Computed properties of TiPtNi2 (Cmcm)

The starting structure is a guess, made by putting other elements into another crystal's structure, and relaxing or resizing it with learned potentials.

How was it computed?
We optimised the atoms and lattice with plane-wave r2SCAN in our DFT code, keeping the symmetry. For comparison we relaxed it with PBEsol (our DFT code).

Computing times, on virtual CPUs of a shared Intel Xeon server
Method | k-points | One run
r2SCAN (our DFT code) | 8×8×9 | 2.2 min on 1 CPU
PBEsol (our DFT code) | 8×8×9 | 1.8 min on 1 CPU
LAK (VASP) | 8×8×9 | not given
HSE06 (our DFT code) | 7×7×7 | 2.3 min on 6 CPUs
PBEsol+DMFT (w2dynamics) | 8×8×8 | not given
One run is the wall time to compute the 8-atom cell from scratch, at fixed geometry with those k-points, plus any analysis of its bands, orbitals and charges, which differs between methods. DMFT's k-points and times are for primitive cells, which can have fewer atoms, and one run covers its bands and all the iterations of its loop.

The properties listed below are for a state with no moment on Ni. The resistivity is only the part that phonons cause in a perfect, ordered crystal, by the Boltzmann equation with harmonic phonons and no thermal expansion. In tests, half of 74 compounds measured 1.1 to 2 times r2SCAN's value, or 1.2 to 2.1 times PBEsol's, in part from their defects. A quarter measured more, carbides often several times as much, and a few about a third less than was computed. Spin-orbit coupling is left out, and can matter with Pt: in tests with Ta, W, Re, Ir and Pt, leaving it out put the resistivity 4 to 36% low. The mean over directions is the inverse of the mean conductivity, and is near a polycrystal's value.

Where are the atoms?
data_TiPtNi2
_symmetry_space_group_name_H-M 'Cmcm'
_symmetry_Int_Tables_number 63
_cell_length_a 5.278
_cell_length_b 9.039
_cell_length_c 4.248
_cell_angle_alpha 90
_cell_angle_beta 90
_cell_angle_gamma 90
loop_
_atom_site_label
_atom_site_fract_x
_atom_site_fract_y
_atom_site_fract_z
Ti1 0 0.1609 0.75
Ni1 0.2493 0.0787 0.25
Pt1 0 0.3361 0.25

What does the calculation predict?
Method | Formation energy (eV/atom) | Volume per atom (Å³) | Resistivity from phonons at 300 K (mean over directions), in μΩ cm | Bulk modulus (GPa)
r2SCAN | −0.671 | 12.67 | 25.1 | n/a
PBEsol | −0.683 | 12.49 | n/a | 232

It has no band gap in r2SCAN. It has none in HSE06 either. Dynamical mean-field theory (PBEsol+DMFT in w2dynamics; U = 8.5 eV and J = 0.93 eV on Ni d; U = 3.7 eV and J = 0.57 eV on Ti d) describes the paramagnet at 600 K. Such results depend on U and J. The paramagnet is a Fermi liquid. It has a mass enhancement of 1.3 and no large unscreened d moment.

What is known of its stability?
At 0 K, r2SCAN finds no imaginary vibration in a supercell of 96 atoms.